Relaxed structures from a DFT study of a single Cu adatom on W(110) with Sb in a quarter of its top layer

They can include metastable forms and reference structures, such as a clean host or a free molecule. Learned potentials proposed many of the starting structures, and made any amorphous part.

A clean slab (Sb4W60), relaxed in r2SCAN+rVV10 with the first 32 atoms held:
64
Lattice="10.9521 0 0 -3.6507 10.3257 0 0 0 22.2" pbc="T T F"
W -0.001 0.001 2
W 2.737 0.001 2
W 5.475 0.001 2
W 8.213 0.001 2
W -0.914 2.582 2
W 1.824 2.582 2
W 4.562 2.582 2
W 7.3 2.582 2
W -1.826 5.164 2
W 0.912 5.164 2
W 3.65 5.164 2
W 6.388 5.164 2
W -2.739 7.745 2
W -0.001 7.745 2
W 2.737 7.745 2
W 5.475 7.745 2
W 0.912 1.292 4.236
W 3.65 1.292 4.236
W 6.388 1.292 4.236
W 9.126 1.292 4.236
W -0.001 3.873 4.236
W 2.737 3.873 4.236
W 5.475 3.873 4.236
W 8.213 3.873 4.236
W -0.914 6.454 4.236
W 1.824 6.454 4.236
W 4.562 6.454 4.236
W 7.3 6.454 4.236
W -1.826 9.036 4.236
W 0.912 9.036 4.236
W 3.65 9.036 4.236
W 6.388 9.036 4.236
W 8.178 0.026 6.449
W 4.598 2.557 6.449
W 0.876 5.189 6.449
W -2.704 7.72 6.449
W 2.709 0.021 6.482
W -0.885 2.562 6.482
W 1.826 2.585 6.483
W 7.309 2.594 6.469
W 3.648 5.161 6.483
W 6.36 5.184 6.482
W 9.117 5.152 6.469
W 2.765 7.725 6.482
W 5.477 7.748 6.483
W 0.007 7.757 6.469
W 1.816 10.315 6.469
W 7.299 10.324 6.483
W 3.74 1.325 8.612
W 9.036 1.258 8.612
W 5.474 3.777 8.612
W 2.737 3.873 8.569
W 8.213 3.873 8.602
W 0 3.969 8.612
W 1.734 6.421 8.612
W 7.39 6.487 8.612
W -1.828 8.94 8.612
W 0.912 9.036 8.602
W 6.388 9.036 8.569
W 3.651 9.132 8.612
Sb 0.912 1.292 9.096
Sb 4.562 6.454 9.096
Sb 6.388 1.292 9.633
Sb -0.914 6.454 9.633

A clean slab (Sb4W60), relaxed in PBEsol with the first 32 atoms held:
64
Lattice="10.9275 0 0 -3.6425 10.3025 0 0 0 22.1501" pbc="T T F"
W -0.001 0.001 1.995
W 2.731 0.001 1.995
W 5.463 0.001 1.995
W 8.195 0.001 1.995
W -0.912 2.576 1.995
W 1.82 2.576 1.995
W 4.552 2.576 1.995
W 7.284 2.576 1.995
W -1.822 5.152 1.995
W 0.91 5.152 1.995
W 3.642 5.152 1.995
W 6.373 5.152 1.995
W -2.733 7.728 1.995
W -0.001 7.728 1.995
W 2.731 7.728 1.995
W 5.463 7.728 1.995
W 0.91 1.289 4.226
W 3.642 1.289 4.226
W 6.373 1.289 4.226
W 9.105 1.289 4.226
W -0.001 3.864 4.226
W 2.731 3.864 4.226
W 5.463 3.864 4.226
W 8.195 3.864 4.226
W -0.912 6.44 4.226
W 1.82 6.44 4.226
W 4.552 6.44 4.226
W 7.284 6.44 4.226
W -1.822 9.015 4.226
W 0.91 9.015 4.226
W 3.641 9.015 4.226
W 6.373 9.015 4.226
W 8.161 0.024 6.431
W 4.585 2.553 6.431
W 0.876 5.176 6.431
W -2.7 7.704 6.431
W 2.704 0.02 6.462
W 10.926 0 6.467
W -0.885 2.557 6.462
W 1.821 2.577 6.467
W 7.29 2.584 6.454
W 9.1 5.144 6.454
W 3.641 5.151 6.467
W 6.346 5.171 6.462
W 0.005 7.736 6.454
W 2.758 7.709 6.462
W 5.463 7.729 6.467
W 1.815 10.295 6.454
W 2.731 3.864 8.55
W 6.373 9.015 8.55
W 3.718 1.317 8.585
W 9.029 1.26 8.585
W 5.461 3.783 8.585
W 0.001 3.946 8.585
W 8.195 3.864 8.576
W 1.744 6.411 8.585
W 7.361 6.469 8.585
W -1.824 8.934 8.585
W 0.91 9.015 8.576
W 3.643 9.097 8.585
Sb 0.91 1.289 9.102
Sb 4.552 6.44 9.102
Sb 6.373 1.289 9.549
Sb -0.912 6.44 9.549

A clean slab (Sb4W60), relaxed in RPBE with the first 32 atoms held:
64
Lattice="11.0765 0 0 -3.6922 10.443 0 0 0 22.4522" pbc="T T F"
W -0.001 0.001 2.023
W 2.768 0.001 2.023
W 5.537 0.001 2.023
W 8.306 0.001 2.023
W -0.924 2.611 2.023
W 1.845 2.612 2.023
W 4.614 2.612 2.023
W 7.383 2.611 2.023
W -1.847 5.222 2.023
W 0.922 5.222 2.023
W 3.691 5.222 2.023
W 6.46 5.222 2.023
W -2.77 7.833 2.023
W -0.001 7.833 2.023
W 2.768 7.833 2.023
W 5.537 7.833 2.023
W 0.922 1.306 4.284
W 3.691 1.306 4.284
W 6.46 1.306 4.284
W 9.229 1.306 4.284
W -0.001 3.917 4.284
W 2.768 3.917 4.284
W 5.537 3.917 4.284
W 8.306 3.917 4.284
W -0.924 6.528 4.284
W 1.845 6.528 4.284
W 4.614 6.528 4.284
W 7.383 6.528 4.284
W -1.847 9.139 4.284
W 0.922 9.139 4.284
W 3.691 9.138 4.284
W 6.46 9.139 4.284
W 8.27 0.027 6.52
W 4.651 2.586 6.52
W 7.392 2.623 6.542
W 0.885 5.248 6.52
W 9.221 5.21 6.542
W -2.733 7.807 6.52
W 0.007 7.845 6.542
W 1.837 10.432 6.542
W 2.739 0.022 6.554
W 11.075 0 6.56
W -0.894 2.591 6.554
W 1.845 2.612 6.56
W 3.691 5.222 6.56
W 6.431 5.243 6.554
W 2.798 7.812 6.554
W 5.538 7.834 6.56
W 3.789 1.341 8.702
W 9.131 1.271 8.702
W 5.537 3.813 8.702
W 2.768 3.917 8.659
W 8.306 3.917 8.688
W -0.001 4.021 8.702
W 1.747 6.493 8.702
W 7.481 6.563 8.702
W -1.847 9.034 8.702
W 0.922 9.139 8.688
W 6.46 9.139 8.659
W 3.692 9.242 8.702
Sb 0.922 1.306 9.257
Sb 4.614 6.528 9.257
Sb 6.46 1.306 9.805
Sb -0.924 6.528 9.805
